Relaxed structures from a DFT study of Cl on O's site in amorphous In-Ga-Zn oxide (In:Ga:Zn = 4:2:3)

They can include metastable forms and reference structures, such as a clean host or a free molecule. Learned potentials proposed many of the starting structures, and made any amorphous part.

A periodic cell (ClGa16In32O95Zn24, charge +1), relaxed in r2SCAN:
168
Lattice="12.9333 0 0 0 12.9333 0 0 0 12.9333" pbc="T T T"
In 5.172 7.729 0.035
O 10.428 9.785 0.027
Zn 3.598 1.96 0.151
Zn 2.874 4.768 0.226
Ga 11.35 8.213 0.399
O 2.056 0.715 0.526
Zn 9.919 1.216 0.541
O 0.194 8.685 0.648
O 5.176 0.87 0.667
O 1.37 5.826 0.721
Ga 6.88 1.521 0.835
Zn 8.777 10.7 0.757
O 6.958 3.306 1.037
In 11.662 11.486 1.023
O 8.832 5.67 1.234
O 9.736 12.354 1.328
Zn 5.42 4.415 1.388
Zn 1.854 7.578 1.405
O 6.622 8.362 1.387
In 3.488 10.247 1.414
O 0.241 2.543 1.526
O 3.693 3.466 1.512
O 11.783 4.982 1.669
O 3.71 8.145 1.667
O 9.857 2.616 1.986
O 10.659 7.695 2.021
Ga 11.625 3.175 2.13
Zn 1.122 0.85 2.225
Zn 7.517 6.889 2.221
Ga 10.357 5.942 2.289
Zn 5.247 12.829 2.307
O 5.243 10.886 2.386
O 12.605 12.627 2.447
O 7.213 0.701 2.489
Zn 0.621 5.372 2.489
In 8.138 3.969 2.6
O 8.208 10.543 2.588
O 6.503 5.361 2.781
Zn 0.214 9.096 2.838
Ga 6.609 9.535 2.797
O 11.347 10.238 2.772
O 1.974 10.15 2.869
Ga 8.463 12.384 3.04
O 0.934 7.219 3.168
In 3.201 3.336 3.537
In 9.839 8.963 3.484
Zn 4.088 7.989 3.731
O 7.976 8.082 3.712
O 1.97 1.638 3.757
O 9.654 5.235 3.838
O 11.728 2.933 3.944
O 9.939 0.042 4.018
O 1.409 4.39 3.956
O 3.815 6.023 3.992
O 5.153 3.207 4.122
O 4.799 0.263 4.161
In 12.033 11.768 4.241
In 9.929 2.123 4.304
Zn 6.338 1.591 4.393
O 7.999 2.888 4.434
O 5.691 9.237 4.444
Zn 0.509 2.691 4.655
In 5.557 5.122 4.669
O 12.836 9.722 4.773
O 7.472 12.301 4.779
In 1.93 6.322 4.946
O 10.796 7.614 4.93
In 1.939 10.194 5.015
In 5.592 11.366 5.069
In 2.892 0.405 5.231
O 1.034 12.228 5.189
O 2.927 8.296 5.301
Ga 10.251 5.913 5.487
Zn 6.999 8.034 5.501
Cl 9.165 10.053 5.701
O 3.573 11.338 5.679
O 6.643 6.213 5.915
Ga 12.166 8.445 5.873
In 9.275 12.601 6.044
O 3.295 2.267 6.08
O 0.464 7.167 6.211
O 11.34 12.223 6.16
O 6.364 1.77 6.421
O 9.735 1.91 6.441
O 11.401 4.776 6.374
O 0.123 1.945 6.481
Zn 7.998 2.865 6.61
O 1.963 4.906 6.702
O 9.294 6.485 7.04
Ga 4.802 2.561 7.106
Zn 1.681 2.965 7.093
In 0.178 12.754 7.104
O 4.773 4.416 7.289
Zn 2.828 8.332 7.265
O 1.617 9.976 7.294
O 5.659 11.411 7.301
O 7.242 8.638 7.413
In 11.409 2.897 7.48
O 11.535 9.085 7.479
O 2.253 0.149 7.613
In 0.069 5.705 7.588
Zn 6.504 0.214 7.726
Zn 6.477 5.489 7.683
In 9.526 8.499 7.673
In 3.304 11.255 7.836
O 8.332 12.546 7.835
O 7.629 3.987 8.105
Ga 3.25 5.083 8.136
Ga 5.986 9.772 8.12
O 4.161 9.366 8.348
O 2.402 6.845 8.366
O 4.935 1.302 8.555
O 0.057 3.901 8.632
Ga 9.88 5.598 8.598
Zn 9.519 0.657 8.834
O 2.64 3.128 8.785
O 11.469 6.535 8.794
In 0.147 9.732 8.804
O 10.09 3.808 8.908
O 12.686 11.764 8.906
O 11.229 1.439 9.176
O 5.846 6.462 9.188
In 2.837 1.135 9.373
O 9.028 8.948 9.602
O 8.033 1.536 9.887
Ga 7.995 3.449 9.861
In 7.31 7.725 9.911
O 8.782 6.172 9.96
O 6.238 9.603 9.962
O 3.179 11.628 9.963
O 3.286 5.268 10.074
Ga 2.361 7.079 10.247
O 1.634 8.948 10.229
In 1.381 4.13 10.283
In 5.742 1.503 10.519
Zn 11.975 7.238 10.464
O 9.916 12.225 10.495
O 11.927 9.212 10.577
In 12.045 12.868 10.557
O 1.049 0.91 10.703
In 10.879 2.995 10.71
O 6.244 3.532 10.656
In 3.663 9.692 10.666
O 6.476 12.462 10.704
O 0.775 6.236 10.784
In 5.264 5.393 10.872
In 10.037 10.147 10.887
O 3.829 1.108 11.23
Ga 8.258 12.853 11.154
O 3.821 7.695 11.272
O 9.073 3.81 11.407
Ga 6.366 10.75 11.408
O 12.532 3.859 11.584
O 6.925 6.833 11.842
In 2.264 12.411 11.799
Zn 0.631 9.709 11.896
O 8.127 10.874 11.93
O 2.259 3.323 12.023
In 8.86 5.789 12.046
O 11.378 1.394 12.125
O 11.037 6.741 12.213
O 12.756 11.585 12.153
O 5.059 9.956 12.394
In 0.564 2.113 12.489
O 2.448 10.481 12.543
O 8.184 1.008 12.605
Zn 12.715 5.544 12.558
O 4.67 5.587 12.906

A periodic cell (ClGa16In32O95Zn24, charge +1), relaxed in HSE06:
168
Lattice="12.9333 0 0 0 12.9333 0 0 0 12.9333" pbc="T T T"
In 5.158 7.736 0.015
O 10.411 9.762 0.019
Zn 3.594 1.967 0.157
Zn 2.879 4.772 0.204
Ga 11.348 8.21 0.405
O 2.057 0.721 0.519
Zn 9.92 1.214 0.535
O 5.173 0.891 0.677
O 1.365 5.806 0.725
O 0.189 8.69 0.65
Zn 8.786 10.72 0.746
Ga 6.879 1.515 0.847
In 11.653 11.473 1.042
O 6.965 3.296 1.055
O 8.837 5.669 1.235
O 9.756 12.353 1.325
Zn 5.434 4.425 1.359
Zn 1.829 7.566 1.387
O 6.572 8.342 1.4
In 3.433 10.24 1.423
O 0.201 2.498 1.502
O 3.7 3.487 1.507
O 3.68 8.154 1.636
O 11.782 4.97 1.696
O 9.852 2.621 1.984
O 10.66 7.684 2.023
Ga 11.617 3.168 2.136
Zn 1.109 0.841 2.218
Zn 7.512 6.895 2.223
Ga 10.357 5.936 2.295
O 5.204 10.885 2.3
Zn 5.248 12.818 2.307
O 7.197 0.685 2.495
Zn 0.616 5.381 2.5
O 12.633 12.57 2.466
In 8.142 3.972 2.6
O 8.171 10.557 2.561
O 6.508 5.352 2.777
Ga 6.57 9.569 2.754
O 11.341 10.222 2.787
Zn 0.222 9.093 2.863
O 1.979 10.142 2.908
Ga 8.434 12.371 3.066
O 0.945 7.218 3.172
In 3.182 3.332 3.507
In 9.845 8.943 3.486
Zn 4.055 8.017 3.718
O 7.986 8.091 3.702
O 1.977 1.634 3.752
O 9.652 5.24 3.845
O 11.722 2.897 3.939
O 9.912 0.05 4.016
O 1.419 4.388 3.958
O 3.808 6.058 3.993
O 4.802 0.248 4.17
O 5.102 3.231 4.159
In 9.916 2.118 4.298
In 12.049 11.747 4.253
Zn 6.308 1.621 4.398
O 7.995 2.885 4.414
O 5.681 9.28 4.406
In 5.539 5.147 4.64
Zn 0.504 2.683 4.656
O 12.843 9.722 4.797
O 7.472 12.263 4.794
In 1.936 6.329 4.95
O 10.803 7.608 4.931
In 1.94 10.201 5.048
In 5.593 11.372 5.104
In 2.894 0.402 5.228
O 1.046 12.228 5.211
O 2.918 8.309 5.313
Ga 10.254 5.915 5.494
Zn 6.995 8.048 5.466
Cl 9.239 10.068 5.679
O 3.573 11.349 5.704
O 6.595 6.232 5.904
Ga 12.167 8.437 5.882
In 9.29 12.606 6.037
O 3.282 2.226 6.123
O 11.352 12.251 6.139
O 0.457 7.148 6.2
O 6.358 1.781 6.426
O 9.742 1.923 6.427
O 11.399 4.767 6.366
O 0.123 1.948 6.489
Zn 8.003 2.852 6.628
O 1.972 4.915 6.705
Ga 4.794 2.559 7.115
Zn 1.676 2.973 7.117
O 9.318 6.498 7.057
In 0.179 12.764 7.109
O 4.773 4.405 7.322
Zn 2.846 8.347 7.28
O 7.263 8.689 7.344
O 1.622 9.979 7.32
O 5.664 11.411 7.307
In 11.41 2.895 7.481
O 11.532 9.063 7.488
In 0.061 5.687 7.564
O 2.235 0.131 7.659
Zn 6.509 0.213 7.717
Zn 6.48 5.486 7.671
In 9.508 8.521 7.657
O 8.346 12.571 7.811
In 3.301 11.259 7.855
O 7.645 3.99 8.121
Ga 3.251 5.086 8.138
Ga 6.002 9.769 8.114
O 2.435 6.849 8.367
O 4.178 9.385 8.364
O 4.935 1.301 8.56
O 0.081 3.895 8.609
Ga 9.905 5.61 8.615
O 2.636 3.127 8.808
O 11.509 6.508 8.8
In 0.132 9.746 8.805
Zn 9.521 0.643 8.86
O 10.118 3.819 8.903
O 12.658 11.77 8.897
O 11.232 1.441 9.181
O 5.912 6.461 9.208
In 2.832 1.147 9.373
O 9.045 8.957 9.588
O 8.024 1.53 9.896
Ga 7.982 3.435 9.869
O 6.315 9.594 9.929
O 8.845 6.208 9.993
In 7.351 7.723 9.955
O 3.199 11.618 9.977
O 3.3 5.268 10.07
Ga 2.362 7.078 10.238
O 1.618 8.953 10.232
In 1.38 4.14 10.277
In 5.74 1.494 10.507
Zn 11.983 7.239 10.466
O 9.909 12.22 10.499
O 11.919 9.214 10.566
In 12.046 12.864 10.563
O 1.056 0.88 10.719
In 10.879 2.992 10.699
O 6.236 3.519 10.663
In 3.631 9.689 10.674
O 6.471 12.465 10.711
O 0.792 6.227 10.784
In 5.273 5.387 10.854
In 10.042 10.147 10.887
O 3.832 1.113 11.219
Ga 8.251 12.841 11.17
O 3.805 7.701 11.266
O 9.077 3.816 11.386
Ga 6.372 10.737 11.372
O 12.533 3.847 11.562
In 2.326 12.438 11.796
O 6.948 6.83 11.857
Zn 0.611 9.735 11.899
O 8.122 10.882 11.921
O 2.244 3.323 12.014
O 11.374 1.403 12.104
In 8.87 5.777 12.054
O 11.057 6.733 12.226
O 12.69 11.571 12.162
O 5.062 9.93 12.328
In 0.561 2.108 12.473
Zn 12.72 5.529 12.548
O 8.177 0.998 12.616
O 2.442 10.519 12.552
O 4.679 5.592 12.877

A periodic cell (ClGa16In32O95Zn24, charge -1), relaxed in r2SCAN:
168
Lattice="12.9333 0 0 0 12.9333 0 0 0 12.9333" pbc="T T T"
In 5.23 7.798 0.037
O 10.258 9.52 0.107
Zn 3.605 2.027 0.172
Zn 2.874 4.794 0.176
Ga 11.396 8.104 0.407
O 2.104 0.702 0.536
Zn 9.907 1.416 0.463
O 0.22 8.642 0.592
O 5.167 1.004 0.735
O 1.331 5.783 0.688
O 9.577 12.395 0.749
Ga 6.896 1.597 0.866
Zn 8.386 9.715 0.862
In 11.42 11.467 0.983
O 6.937 3.38 1.1
O 8.848 5.698 1.228
Zn 1.794 7.551 1.313
In 3.308 10.22 1.348
Zn 5.378 4.453 1.414
O 6.782 8.636 1.383
O 0.255 2.538 1.506
O 3.639 3.545 1.525
O 3.655 8.112 1.555
O 11.777 4.947 1.664
O 9.843 2.67 1.955
Ga 11.64 3.152 2.15
O 10.873 7.648 2.109
Zn 1.101 0.838 2.219
O 5.026 10.983 2.167
Ga 10.346 5.94 2.279
O 12.559 12.606 2.312
Zn 5.2 12.91 2.349
O 7.223 0.612 2.413
Zn 0.591 5.371 2.487
In 8.115 4.135 2.612
Zn 7.141 7.179 2.65
O 8.156 10.522 2.687
O 6.413 5.445 2.808
Zn 0.173 9.056 2.849
O 1.882 10.132 2.845
O 11.326 10.255 2.752
Ga 6.309 9.839 2.924
O 0.965 7.2 3.154
Ga 8.35 12.326 3.186
In 3.135 3.448 3.549
In 9.935 8.923 3.55
Zn 3.945 7.73 3.584
O 1.982 1.657 3.741
O 9.736 5.156 3.826
O 9.992 12.904 3.831
O 11.697 2.73 3.922
O 5.74 8.339 3.898
O 1.25 4.37 4.006
O 3.643 5.765 4.005
O 8.352 7.756 3.993
O 5.104 3.197 4.111
O 4.873 0.314 4.225
In 9.813 2.052 4.181
In 12.051 11.811 4.165
O 7.956 2.966 4.387
Zn 6.36 1.653 4.49
Zn 0.468 2.623 4.676
In 5.499 5.088 4.711
O 12.848 9.734 4.776
O 7.598 12.711 4.93
In 1.825 6.282 5.005
O 10.955 7.585 4.951
In 1.978 10.207 4.98
O 1.067 12.247 5.137
In 2.947 0.427 5.199
O 2.897 8.24 5.219
In 5.768 11.426 5.162
Ga 10.228 5.946 5.45
Zn 7.043 7.995 5.476
Cl 9.254 10.15 5.693
O 3.612 11.353 5.657
O 6.546 6.208 5.939
Ga 12.236 8.47 5.927
O 3.294 2.269 6.133
O 11.399 12.319 6.087
In 9.372 12.708 6.151
O 9.699 1.96 6.35
O 11.322 4.73 6.346
O 0.496 7.179 6.367
O 0.111 1.913 6.508
O 6.402 1.933 6.52
Zn 8.034 2.999 6.638
O 1.88 4.891 6.777
O 9.256 6.559 6.965
Zn 1.654 2.934 7.123
In 0.232 12.711 7.091
Ga 4.78 2.574 7.19
Zn 2.89 8.361 7.186
O 4.757 4.431 7.349
O 7.266 8.71 7.338
O 1.649 10.001 7.27
O 5.665 11.57 7.398
In 11.344 2.795 7.474
O 11.553 9.116 7.503
O 2.26 0.16 7.649
In 12.84 5.615 7.589
Zn 6.395 5.591 7.715
In 9.538 8.538 7.66
Zn 6.644 0.365 7.805
In 3.37 11.302 7.799
O 8.38 12.442 7.901
O 7.819 4.312 8.055
Ga 3.226 5.108 8.144
Ga 6.043 9.867 8.062
O 2.613 6.899 8.343
O 4.221 9.397 8.261
Ga 9.676 5.539 8.507
O 4.956 1.333 8.627
O 12.923 3.816 8.652
O 2.615 3.113 8.803
O 11.313 6.478 8.755
In 0.183 9.718 8.802
O 10.101 3.782 8.882
O 12.671 11.74 8.895
Zn 9.291 0.488 9.241
O 11.095 1.341 9.223
O 5.834 6.557 9.233
In 2.922 1.147 9.393
O 7.792 1.719 9.495
O 9.051 8.979 9.6
Ga 7.963 3.547 9.802
In 7.333 7.783 9.945
O 6.253 9.659 9.905
O 3.336 11.629 9.944
O 8.742 6.178 9.986
O 3.255 5.246 10.091
Ga 2.367 7.07 10.205
O 1.665 8.945 10.182
In 1.366 4.114 10.27
Zn 11.912 7.14 10.408
In 3.707 9.636 10.548
In 5.949 1.466 10.601
O 6.238 3.622 10.637
O 11.945 9.099 10.559
In 12.032 12.832 10.569
O 1.105 0.8 10.745
In 10.897 2.994 10.655
O 0.758 6.219 10.672
O 9.849 12.15 10.727
In 5.231 5.451 10.881
In 10.109 10.064 10.975
O 6.721 12.488 11.099
O 3.954 1.123 11.247
O 3.828 7.662 11.246
O 9.081 3.809 11.354
Ga 6.357 10.739 11.394
O 12.555 3.827 11.565
In 2.53 12.461 11.791
O 6.942 6.932 11.883
Zn 0.593 9.725 11.858
O 2.273 3.297 12.012
Ga 8.483 12.44 12.047
O 11.416 1.423 12.099
In 8.835 5.762 12.072
O 8.061 10.539 12.099
O 12.419 11.394 12.09
O 11.05 6.655 12.205
O 5.008 9.915 12.309
O 8.132 1.29 12.475
In 0.585 2.064 12.477
O 2.362 10.519 12.461
Zn 12.67 5.473 12.565
O 4.674 5.639 12.921

A periodic cell (ClGa16In32O95Zn24, charge -1), relaxed in HSE06:
168
Lattice="12.9333 0 0 0 12.9333 0 0 0 12.9333" pbc="T T T"
In 5.234 7.82 0.015
O 10.249 9.513 0.091
Zn 3.599 2.017 0.179
Zn 2.881 4.794 0.167
Ga 11.387 8.11 0.415
O 2.092 0.707 0.525
Zn 9.913 1.405 0.459
O 0.21 8.648 0.596
O 5.163 1.003 0.743
O 1.333 5.77 0.695
O 9.614 12.385 0.709
Ga 6.894 1.572 0.873
Zn 8.362 9.736 0.859
In 11.427 11.456 0.99
O 6.936 3.351 1.116
O 8.873 5.654 1.21
Zn 1.78 7.545 1.298
Zn 5.4 4.462 1.374
O 6.762 8.645 1.376
In 3.281 10.214 1.365
O 0.218 2.509 1.481
O 3.656 3.558 1.519
O 3.64 8.121 1.523
O 11.78 4.946 1.693
O 9.85 2.663 1.951
O 10.841 7.645 2.103
O 5.008 10.965 2.123
Zn 1.085 0.838 2.209
Ga 11.633 3.153 2.156
Ga 10.341 5.934 2.284
O 12.57 12.569 2.33
Zn 5.211 12.879 2.347
O 7.217 0.559 2.396
Zn 0.589 5.385 2.497
In 8.122 4.122 2.598
Zn 7.117 7.197 2.651
O 8.157 10.52 2.687
O 6.43 5.436 2.79
O 11.327 10.242 2.759
Zn 0.184 9.063 2.869
Ga 6.291 9.853 2.949
O 1.893 10.131 2.876
O 0.977 7.207 3.156
Ga 8.325 12.309 3.234
In 3.13 3.455 3.523
Zn 3.918 7.748 3.572
In 9.932 8.919 3.551
O 1.986 1.666 3.734
O 9.723 5.17 3.833
O 9.977 12.905 3.837
O 11.688 2.714 3.92
O 5.726 8.308 3.867
O 1.267 4.372 4.003
O 3.638 5.783 3.996
O 8.346 7.773 3.983
O 4.866 0.32 4.223
In 9.805 2.045 4.176
O 5.061 3.218 4.167
In 12.052 11.8 4.174
O 7.956 2.942 4.341
Zn 6.345 1.671 4.51
Zn 0.464 2.628 4.673
In 5.496 5.116 4.67
O 12.852 9.741 4.795
In 1.836 6.286 5.005
O 10.947 7.592 4.955
In 1.975 10.217 5.006
O 7.599 12.724 4.96
In 5.754 11.418 5.144
O 1.067 12.256 5.149
In 2.947 0.432 5.185
O 2.888 8.253 5.229
Ga 10.235 5.948 5.457
Zn 7.023 7.988 5.456
Cl 9.283 10.164 5.683
O 3.593 11.376 5.676
O 6.52 6.2 5.936
Ga 12.232 8.466 5.93
O 11.404 12.331 6.078
In 9.383 12.719 6.149
O 3.281 2.222 6.184
O 9.709 1.97 6.346
O 11.339 4.732 6.331
O 0.486 7.162 6.34
O 0.111 1.919 6.51
O 6.4 1.945 6.538
Zn 8.047 2.959 6.722
O 1.901 4.898 6.773
O 9.288 6.561 6.991
In 0.228 12.724 7.09
Ga 4.772 2.567 7.206
Zn 1.649 2.94 7.156
Zn 2.889 8.372 7.201
O 7.269 8.735 7.291
O 1.645 10.001 7.289
O 4.757 4.413 7.398
O 5.661 11.552 7.375
In 11.358 2.807 7.468
O 11.548 9.096 7.507
In 12.848 5.61 7.568
In 9.517 8.557 7.637
O 2.233 0.139 7.701
Zn 6.399 5.571 7.711
Zn 6.63 0.336 7.774
In 3.363 11.307 7.809
O 8.39 12.469 7.885
O 7.829 4.309 8.102
Ga 3.225 5.111 8.148
Ga 6.044 9.859 8.051
O 2.614 6.901 8.347
O 4.221 9.414 8.279
Ga 9.718 5.557 8.54
O 4.952 1.314 8.631
O 0.034 3.82 8.62
O 2.618 3.107 8.834
O 11.367 6.459 8.768
In 0.165 9.738 8.802
O 10.15 3.801 8.868
O 12.646 11.75 8.885
Zn 9.286 0.493 9.245
O 11.094 1.348 9.223
O 5.885 6.544 9.252
In 2.915 1.147 9.401
O 7.788 1.727 9.512
O 9.061 8.981 9.579
Ga 7.93 3.545 9.835
O 6.314 9.656 9.872
O 8.796 6.216 10.012
In 7.359 7.782 9.972
O 3.329 11.62 9.956
O 3.259 5.253 10.087
Ga 2.365 7.076 10.202
O 1.646 8.955 10.184
In 1.367 4.124 10.268
Zn 11.931 7.154 10.417
In 5.935 1.448 10.583
In 10.889 2.99 10.643
O 11.936 9.118 10.553
In 3.679 9.643 10.554
In 12.026 12.831 10.569
O 6.215 3.608 10.662
O 0.776 6.218 10.693
O 9.853 12.135 10.713
O 1.1 0.788 10.754
In 5.228 5.447 10.867
In 10.098 10.057 10.969
O 6.725 12.491 11.088
O 3.949 1.113 11.241
O 3.818 7.676 11.234
O 9.084 3.824 11.331
Ga 6.369 10.739 11.354
O 12.551 3.824 11.538
In 2.525 12.467 11.791
O 6.965 6.942 11.893
Zn 0.586 9.74 11.866
O 2.258 3.301 12.008
Ga 8.495 12.435 12.038
O 11.415 1.433 12.074
In 8.853 5.765 12.073
O 8.06 10.547 12.086
O 12.424 11.41 12.103
O 11.07 6.658 12.216
O 5.023 9.905 12.25
O 8.133 1.271 12.488
In 0.58 2.067 12.459
O 2.369 10.54 12.481
Zn 12.68 5.463 12.557
O 4.683 5.655 12.895

A periodic cell (Ga16In32O96Zn24), relaxed in r2SCAN:
168
Lattice="12.9333 0 0 0 12.9333 0 0 0 12.9333" pbc="T T T"
Zn 3.611 2.024 0.118
Zn 2.905 4.82 0.165
Zn 9.881 1.46 0.424
O 2.056 0.769 0.524
Ga 11.379 8.154 0.456
O 5.149 0.961 0.728
O 1.392 5.84 0.727
O 0.215 8.673 0.656
Zn 8.503 9.687 0.718
O 9.573 12.424 0.685
Ga 6.869 1.589 0.828
In 11.434 11.511 0.924
O 6.94 3.365 1.096
O 8.845 5.711 1.247
O 6.85 8.507 1.272
Zn 5.413 4.481 1.409
Zn 1.91 7.588 1.413
In 3.51 10.271 1.373
O 0.22 2.623 1.516
O 3.679 3.545 1.49
O 3.794 8.166 1.629
O 11.753 5.012 1.785
O 9.831 2.666 1.949
O 10.572 7.775 2.076
Zn 1.04 0.888 2.197
Ga 11.591 3.185 2.189
Zn 7.56 6.938 2.246
O 5.266 10.928 2.328
O 12.469 12.7 2.313
Zn 5.234 12.878 2.329
O 7.201 0.667 2.436
Ga 10.343 6.014 2.366
Zn 0.606 5.41 2.488
O 8.253 10.513 2.472
In 8.156 4.005 2.636
O 11.312 10.293 2.698
O 6.498 5.448 2.79
Zn 0.2 9.141 2.769
Ga 6.62 9.587 2.818
O 2.003 10.148 2.83
Ga 8.302 12.28 3.02
O 0.959 7.255 3.148
In 3.126 3.396 3.488
O 1.938 1.665 3.732
Zn 4.051 8.008 3.714
O 7.937 8.175 3.711
In 9.845 9.086 3.694
O 9.578 5.287 3.874
O 3.749 6.036 3.95
O 9.839 12.807 3.89
O 11.649 2.749 3.96
O 1.333 4.406 3.978
O 5.079 3.288 4.082
In 12.029 11.803 4.133
O 4.828 0.316 4.197
Zn 6.255 1.736 4.417
In 9.845 1.915 4.372
O 7.962 2.823 4.362
O 5.59 9.248 4.366
Zn 0.45 2.7 4.672
In 5.507 5.181 4.657
O 12.817 9.727 4.703
O 7.449 11.981 4.725
In 1.898 6.351 4.948
O 10.876 7.568 4.88
In 1.908 10.213 4.982
In 5.517 11.367 5.091
O 1.018 12.254 5.131
In 2.867 0.456 5.222
O 2.904 8.326 5.282
Zn 6.957 8.131 5.438
Ga 10.241 5.936 5.513
O 9.483 9.931 5.59
O 3.521 11.373 5.649
O 6.518 6.345 5.889
Ga 12.175 8.467 5.861
In 9.257 11.976 5.964
O 11.329 12.309 6.03
O 3.298 2.285 6.107
O 0.488 7.205 6.246
O 11.41 4.781 6.339
O 6.375 1.851 6.432
O 0.11 1.942 6.486
O 9.713 1.992 6.454
Zn 8.033 2.877 6.737
O 1.959 4.915 6.704
O 9.321 6.632 7.023
Zn 1.654 2.96 7.127
In 0.145 12.75 7.068
Ga 4.795 2.578 7.159
Zn 2.814 8.375 7.241
O 7.218 8.866 7.224
O 4.792 4.445 7.292
O 1.602 10.022 7.27
O 5.596 11.529 7.311
In 9.438 8.784 7.354
In 11.348 2.871 7.466
O 11.549 9.114 7.455
O 2.22 0.184 7.625
Zn 6.447 5.611 7.643
In 0.05 5.667 7.551
Zn 6.624 0.295 7.704
O 8.376 12.392 7.748
In 3.284 11.31 7.822
O 7.729 4.249 8.034
Ga 3.262 5.106 8.12
Ga 5.965 9.87 8.079
O 2.484 6.877 8.348
O 4.15 9.42 8.306
O 4.967 1.31 8.579
O 0.076 3.841 8.604
Ga 9.881 5.719 8.572
O 2.679 3.148 8.778
O 11.547 6.498 8.806
In 0.134 9.735 8.784
O 10.115 3.909 8.877
O 12.625 11.77 8.872
Zn 9.352 0.504 9.004
O 11.105 1.408 9.194
O 5.913 6.571 9.192
In 2.925 1.163 9.384
O 7.838 1.694 9.421
O 9.031 9.058 9.382
Ga 7.993 3.533 9.748
In 7.409 7.802 9.896
O 6.23 9.639 9.903
O 8.899 6.3 10.021
O 3.246 11.665 9.959
O 3.325 5.287 10.062
Ga 2.396 7.096 10.222
O 1.644 8.972 10.209
In 1.402 4.14 10.255
In 5.965 1.453 10.534
Zn 12.007 7.208 10.471
In 12.026 12.881 10.549
In 10.901 3.042 10.634
O 6.272 3.589 10.615
O 11.955 9.17 10.564
In 3.656 9.706 10.628
O 9.877 12.169 10.633
O 1.085 0.896 10.707
In 5.309 5.431 10.833
O 0.832 6.238 10.775
In 10.066 10.062 10.82
O 6.736 12.479 11.035
O 3.958 1.123 11.228
O 9.072 3.821 11.336
O 3.839 7.721 11.253
Ga 6.369 10.74 11.369
O 12.556 3.888 11.55
O 6.983 6.911 11.834
In 2.376 12.481 11.798
Zn 0.611 9.753 11.9
Ga 8.512 12.466 11.945
O 2.275 3.339 12.004
O 8.1 10.53 11.99
O 11.404 1.468 12.078
In 8.895 5.772 12.058
O 12.627 11.54 12.123
O 11.102 6.689 12.252
O 8.101 1.291 12.437
O 5.054 9.948 12.367
In 0.556 2.139 12.479
Zn 12.766 5.543 12.547
O 2.439 10.537 12.523
O 4.712 5.639 12.881
In 5.244 7.772 12.921
O 10.343 9.6 12.912
